Relaxed structures: R-3m RbTmS2(0001) on F-43m GaAs(111)B

4 cells of RbTmS2(0001) on 4 of GaAs(111)B, with [2-1-10] along [10-1]; the film is strained by +0.3% and +0.3% in the plane and −0.5% along its normal. The learned potential PET-MAD placed the film on the substrate, for up to three pairs of terminations. DFT then relaxed up to 6 Å on each side of the interface, with the rest of the substrate held and the rest of the film rigid, and the same atoms of each slab alone.

The interface (28 As, 28 Ga, 12 Rb, 24 S and 12 Tm atoms), relaxed in r2SCAN+rVV10:
104
Lattice="7.9899 0 0 -3.9949 6.9194 0 0 0 60.48" pbc="T T F"
Ga 3.992 2.481 7.782
Ga -2.154 5.673 7.783
Ga 2.153 5.671 7.778
As -0.003 0.291 7.866
As -1.746 3.308 7.865
As 1.741 3.31 7.863
As 0 6.915 7.926
Ga 0.002 0.004 10.348
Ga -1.991 3.454 10.348
Ga 1.993 3.455 10.345
Ga 0.003 6.918 10.422
As 1.993 1.155 11.212
As 6.001 1.155 11.213
As 0.002 4.604 11.212
As 3.996 4.611 11.202
Ga 1.998 1.153 13.649
Ga 5.992 1.153 13.649
Ga 0 4.613 13.649
Ga 3.995 4.613 13.649
As 0 2.307 14.464
As 3.995 2.307 14.464
As -1.998 5.766 14.464
As 1.998 5.766 14.464
Ga 0 2.307 16.911
Ga 3.995 2.307 16.911
Ga -1.998 5.766 16.911
Ga 1.998 5.766 16.911
As 0 0 17.726
As 3.995 0 17.726
As -1.997 3.46 17.726
As 1.997 3.46 17.726
Ga 0 0 20.172
Ga 3.995 0 20.172
Ga -1.997 3.46 20.172
Ga 1.997 3.46 20.172
As 1.998 1.153 20.988
As 5.992 1.153 20.988
As 0 4.613 20.988
As 3.995 4.613 20.988
Ga 1.998 1.153 23.434
Ga 5.992 1.153 23.434
Ga 0 4.613 23.434
Ga 3.995 4.613 23.434
As -1.999 5.766 24.201
As 0.01 2.313 24.252
As 3.98 2.315 24.263
As 1.995 5.751 24.271
Ga -2.016 5.767 26.618
Ga -0.152 2.235 26.707
Ga 4.13 2.226 26.727
Ga 1.979 5.958 26.739
As 1.99 3.467 27.399
As -2.003 3.509 27.627
As -3.957 6.916 27.62
As -0.075 6.904 27.638
Ga 1.915 3.349 29.771
Rb 5.959 1.131 30
Rb -2.053 5.726 30.126
S 1.918 3.393 32
S -0.051 6.875 32.348
S 5.92 3.391 32.353
S 3.91 6.87 32.354
Tm 1.928 1.033 33.701
Tm -0.126 4.59 33.7
Tm 3.991 4.594 33.713
Tm 5.922 1.097 33.776
S -0.015 2.281 35.143
S 3.871 2.28 35.146
S 1.927 5.646 35.144
S -2.065 5.71 35.179
Rb 1.927 3.404 37.515
Rb 5.922 3.404 37.515
Rb -0.071 6.863 37.515
Rb 3.924 6.863 37.515
S 1.927 1.097 39.853
S 5.922 1.097 39.853
S -0.071 4.557 39.853
S 3.924 4.557 39.853
Tm -0.071 2.25 41.299
Tm 3.924 2.25 41.299
Tm -2.068 5.71 41.299
Tm 1.927 5.71 41.299
S 1.927 3.404 42.744
S 5.922 3.404 42.744
S -0.071 6.863 42.744
S 3.924 6.863 42.744
Rb 1.927 1.097 45.082
Rb 5.922 1.097 45.082
Rb -0.071 4.557 45.082
Rb 3.924 4.557 45.082
S -0.06 2.241 47.401
S 3.911 2.255 47.401
S -2.082 5.715 47.401
S 1.937 5.701 47.401
Tm 1.912 3.408 48.922
Tm 5.937 3.39 48.89
Tm -0.055 6.85 48.89
Tm 3.909 6.868 48.922
S 1.928 1.094 50.404
S 5.919 1.099 50.384
S -0.073 4.558 50.384
S 3.925 4.554 50.404
Rb 3.942 2.239 52.464
Rb -2.05 5.699 52.464

The strained slab of R-3m RbTmS2(0001) alone (12 Rb, 24 S and 12 Tm atoms), relaxed in r2SCAN+rVV10:
48
Lattice="7.9899 0 0 -3.9949 6.9194 0 0 0 35.84" pbc="T T F"
Rb 3.963 2.28 6.873
Rb -2.03 5.74 6.873
S 1.976 3.427 8.898
S 5.973 3.426 8.886
S -0.02 6.886 8.886
S 3.974 6.887 8.898
Tm 5.994 1.108 10.327
Tm 0.001 4.567 10.327
Tm 1.958 1.131 10.352
Tm 3.956 4.59 10.352
S -0.03 2.279 11.79
S 3.987 2.266 11.785
S -2.005 5.726 11.785
S 1.968 5.739 11.79
Rb 1.978 3.426 14.138
Rb 5.973 3.426 14.138
Rb -0.02 6.886 14.138
Rb 3.975 6.886 14.138
S 1.978 1.12 16.475
S 5.973 1.12 16.475
S -0.02 4.579 16.475
S 3.975 4.579 16.475
Tm -0.02 2.273 17.921
Tm 3.975 2.273 17.921
Tm -2.017 5.733 17.921
Tm 1.978 5.733 17.921
S 1.978 3.426 19.367
S 5.973 3.426 19.367
S -0.02 6.886 19.367
S 3.975 6.886 19.367
Rb 1.978 1.12 21.705
Rb 5.973 1.12 21.705
Rb -0.02 4.579 21.705
Rb 3.975 4.579 21.705
S -0.009 2.264 24.024
S 3.962 2.278 24.024
S -2.031 5.738 24.024
S 1.988 5.724 24.024
Tm 1.963 3.431 25.544
Tm 5.988 3.413 25.512
Tm -0.005 6.873 25.512
Tm 3.96 6.891 25.544
S 1.979 1.117 27.026
S 5.97 1.121 27.006
S -0.022 4.581 27.006
S 3.976 4.577 27.026
Rb 3.993 2.262 29.087
Rb -2 5.722 29.087

The interface (28 As, 28 Ga, 12 Rb, 24 S and 12 Tm atoms), relaxed in r2SCAN+rVV10:
104
Lattice="7.9899 0 0 -3.9949 6.9194 0 0 0 61.44" pbc="T T F"
As -2.003 5.761 6.848
Ga -2.003 3.704 8.406
Ga -3.782 6.794 8.414
Ga -0.223 6.79 8.416
As 5.984 1.148 8.934
Ga 1.994 3.463 9.289
As 1.994 1.129 9.554
As -0.03 4.619 9.554
As 4.017 4.624 9.557
Ga 5.992 1.155 11.652
Ga 1.997 1.166 11.975
Ga 0.011 4.606 11.975
Ga 3.985 4.607 11.979
As 0 2.307 12.71
As 3.995 2.307 12.71
As -1.998 5.766 12.71
As 1.998 5.766 12.71
Ga 0 2.307 15.156
Ga 3.995 2.307 15.156
Ga -1.998 5.766 15.156
Ga 1.998 5.766 15.156
As 0 0 15.972
As 3.995 0 15.972
As -1.997 3.46 15.972
As 1.997 3.46 15.972
Ga 0 0 18.418
Ga 3.995 0 18.418
Ga -1.997 3.46 18.418
Ga 1.997 3.46 18.418
As 1.998 1.153 19.233
As 5.992 1.153 19.233
As 0 4.613 19.233
As 3.995 4.613 19.233
Ga 1.998 1.153 21.68
Ga 5.992 1.153 21.68
Ga 0 4.613 21.68
Ga 3.995 4.613 21.68
As 0 2.307 22.495
As 3.995 2.307 22.495
As -1.998 5.766 22.495
As 1.998 5.766 22.495
Ga -0.009 2.286 24.947
Ga -2.019 5.778 24.948
Ga 2.007 5.781 24.946
Ga 3.987 2.311 24.953
As -1.986 3.472 25.769
As 1.968 3.475 25.762
As -0.006 6.904 25.775
As 3.989 6.918 25.757
Ga 2.418 3.225 28.144
Ga 3.987 0.462 28.173
Ga 5.565 3.232 28.159
Ga 3.989 6.899 28.192
As 1.925 1.131 29.238
As 6.052 1.118 29.246
As 3.975 4.672 29.278
Rb -0.002 2.175 32.196
Rb 3.988 2.196 32.165
S 1.994 1.035 34.412
S 5.987 1.035 34.412
S -0.006 4.47 34.426
S 3.989 4.471 34.432
Tm 1.99 3.346 35.845
Tm 5.984 3.346 35.844
Tm -0.007 6.775 35.806
Tm 3.988 6.775 35.809
S -0.012 2.17 37.306
S 3.983 2.169 37.306
S -2.007 5.653 37.303
S 1.987 5.653 37.303
Rb 1.985 1.029 39.64
Rb 5.98 1.029 39.64
Rb -0.012 4.489 39.64
Rb 3.983 4.489 39.64
S 1.985 3.336 41.977
S 5.98 3.336 41.977
S -0.012 6.795 41.977
S 3.983 6.795 41.977
Tm -0.012 2.182 43.423
Tm 3.983 2.182 43.423
Tm -2.01 5.642 43.423
Tm 1.985 5.642 43.423
S 1.985 1.029 44.869
S 5.98 1.029 44.869
S -0.012 4.489 44.869
S 3.983 4.489 44.869
Rb 1.985 3.336 47.206
Rb 5.98 3.336 47.206
Rb -0.012 6.795 47.206
Rb 3.983 6.795 47.206
S -0.015 2.197 49.526
S 3.98 2.197 49.526
S -2.012 5.629 49.526
S 1.983 5.629 49.526
Tm 1.982 1.01 51.014
Tm 5.976 1.01 51.014
Tm -0.016 4.504 51.046
Tm 3.979 4.504 51.046
S 1.983 3.334 52.528
S 5.978 3.334 52.528
S -0.012 6.798 52.508
S 3.983 6.798 52.508
Rb -0.013 2.162 54.589
Rb 3.982 2.162 54.589
